Relaxed crystal structures

Cs2Cu2HfTe4 (C222), relaxed in r2SCAN+rVV10:
{"group": "C222", "cell": {"a": 6.211, "b": 15.339, "c": 6.211}, "sites": [["Cs", "4k", 0.25, 0.25, 0.2496], ["Cu", "2a", 0, 0, 0], ["Cu", "2c", 0.5, 0, 0.5], ["Hf", "2b", 0, 0.5, 0], ["Te", "8l", 0.2426, 0.0974, 0.7427]]}

TlCuTe2 (I-42d), relaxed in r2SCAN+rVV10:
{"group": "I-42d", "cell": {"a": 6.266, "c": 12.57}, "sites": [["Cu", "4a", 0, 0, 0], ["Tl", "4b", 0, 0, 0.5], ["Te", "8d", 0.2035, 0.25, 0.125]]}

Tl2AgCuTe2 (Pmn21), relaxed in r2SCAN+rVV10:
{"group": "Pmn2_1", "cell": {"a": 4.678, "b": 9.275, "c": 7.291}, "sites": [["Tl", "2a", 0, 0.7461, 0.667], ["Tl", "2a", 0, 0.2144, 0.8217], ["Cu", "2a", 0, 0.898, 0.0539], ["Ag", "2a", 0, 0.4845, 0.4182], ["Te", "2a", 0, 0.6073, 0.0768], ["Te", "2a", 0, 0.0525, 0.3603]]}

LiTl2CuTe2 (Pmn21), relaxed in r2SCAN+rVV10:
{"group": "Pmn2_1", "cell": {"a": 4.765, "b": 8.773, "c": 7.254}, "sites": [["Tl", "2a", 0, 0.7327, 0.667], ["Tl", "2a", 0, 0.2208, 0.8398], ["Cu", "2a", 0, 0.8922, 0.0767], ["Li", "2a", 0, 0.4009, 0.4204], ["Te", "2a", 0, 0.5838, 0.1079], ["Te", "2a", 0, 0.065, 0.3794]]}

TlAg2CuTe2 (C2/m), relaxed in r2SCAN+rVV10:
{"group": "C2/m", "cell": {"a": 17.88, "b": 4.308, "c": 8.676, "beta": 114.71}, "sites": [["Tl", "4i", 0.3698, 0, 0.9488], ["Ag", "4i", 0.0845, 0, 0.6197], ["Cu", "4i", 0.589, 0, 0.4163], ["Ag", "4i", 0.1961, 0, 0.4609], ["Te", "4i", 0.025, 0, 0.2338], ["Te", "4i", 0.7069, 0, 0.7269]]}

Tl2CuAuTe2 (Pmn21), relaxed in r2SCAN+rVV10:
{"group": "Pmn2_1", "cell": {"a": 4.62, "b": 9.249, "c": 7.309}, "sites": [["Tl", "2a", 0, 0.7404, 0.667], ["Tl", "2a", 0, 0.2128, 0.8254], ["Cu", "2a", 0, 0.8988, 0.0636], ["Au", "2a", 0, 0.4786, 0.4148], ["Te", "2a", 0, 0.6034, 0.0805], ["Te", "2a", 0, 0.0524, 0.3728]]}

Tl3Ag2CuTe3 (P-62m), relaxed in r2SCAN+rVV10:
{"group": "P-62m", "cell": {"a": 7.998, "c": 4.704}, "sites": [["Cu", "1a", 0, 0, 0], ["Ag", "2c", "1/3", "2/3", 0], ["Te", "3f", 0.3143, 0, 0], ["Tl", "3g", 0.6639, 0, 0.5]]}

Tl3CuTe2 (Pmn21), relaxed in r2SCAN+rVV10:
{"group": "Pmn2_1", "cell": {"a": 4.58, "b": 11.429, "c": 7.038}, "sites": [["Tl", "2a", 0, 0.8022, 0.667], ["Tl", "2a", 0, 0.1914, 0.8134], ["Cu", "2a", 0, 0.9089, 0.0566], ["Tl", "2a", 0, 0.5235, 0.5289], ["Te", "2a", 0, 0.6664, 0.0733], ["Te", "2a", 0, 0.0388, 0.3687]]}

Tl2AgCuTe2 (Pmc21), relaxed in r2SCAN+rVV10:
{"group": "Pmc2_1", "cell": {"a": 4.705, "b": 7.462, "c": 8.822}, "sites": [["Tl", "2a", 0, 0.4244, 0.97], ["Tl", "2b", 0.5, 0.0925, 0.0274], ["Cu", "2a", 0, 0.8416, 0.1494], ["Ag", "2b", 0.5, 0.6615, 0.8239], ["Te", "2a", 0, 0.8762, 0.8278], ["Te", "2b", 0.5, 0.6657, 0.1717]]}

TlAg2CuTe2 (C2/m), relaxed in r2SCAN+rVV10:
{"group": "C2/m", "cell": {"a": 16.426, "b": 4.33, "c": 9.031, "beta": 111.23}, "sites": [["Tl", "4i", 0.3735, 0, 0.9917], ["Ag", "4i", 0.0874, 0, 0.6441], ["Ag", "4i", 0.5678, 0, 0.4236], ["Cu", "4i", 0.1977, 0, 0.4905], ["Te", "4i", 0.0353, 0, 0.2182], ["Te", "4i", 0.7174, 0, 0.7012]]}

TlAg2CuTe2 (P-1), relaxed in r2SCAN+rVV10:
{"group": "P-1", "cell": {"a": 8.862, "b": 4.302, "c": 8.71, "alpha": 83.73, "beta": 112.2, "gamma": 81.93}, "sites": [["Tl", "2i", 0.7314, 0.5905, 0.9422], ["Ag", "2i", 0.1513, 0.7949, 0.617], ["Cu", "2i", 0.1643, 0.3563, 0.4161], ["Ag", "2i", 0.3886, 0.7894, 0.4621], ["Te", "2i", 0.0468, -0.0646, 0.2315], ["Te", "2i", 0.4055, 0.227, 0.7213]]}

Tl2AgCuTe2 (Pmn21), relaxed in r2SCAN:
{"group": "Pmn2_1", "cell": {"a": 4.702, "b": 9.425, "c": 7.341}, "sites": [["Tl", "2a", 0, 0.7477, 0.667], ["Tl", "2a", 0, 0.2126, 0.8167], ["Cu", "2a", 0, 0.8963, 0.0515], ["Ag", "2a", 0, 0.4867, 0.4176], ["Te", "2a", 0, 0.6079, 0.0748], ["Te", "2a", 0, 0.0511, 0.3567]]}

Tl2AgCuTe2 (P21/m), relaxed in r2SCAN+rVV10:
{"group": "P2_1/m", "cell": {"a": 8.871, "b": 4.732, "c": 7.387, "beta": 90.59}, "sites": [["Tl", "2e", 0.9745, 0.25, 0.6641], ["Tl", "2e", 0.4528, 0.25, 0.839], ["Cu", "2e", 0.1451, 0.25, 0.0902], ["Ag", "2e", 0.6733, 0.25, 0.4171], ["Te", "2e", 0.8358, 0.25, 0.0908], ["Te", "2e", 0.3244, 0.25, 0.3709]]}

Tl2AgCuTe2 (P4/nmm), relaxed in r2SCAN+rVV10:
{"group": "P4/nmm", "origin": 2, "cell": {"a": 4.473, "c": 16.357}, "sites": [["Cu", "2a", 0.75, 0.25, 0], ["Ag", "2b", 0.75, 0.25, 0.5], ["Te", "2c", 0.25, 0.25, 0.0907], ["Te", "2c", 0.25, 0.25, 0.6124], ["Tl", "2c", 0.25, 0.25, 0.3171], ["Tl", "2c", 0.25, 0.25, 0.8372]]}
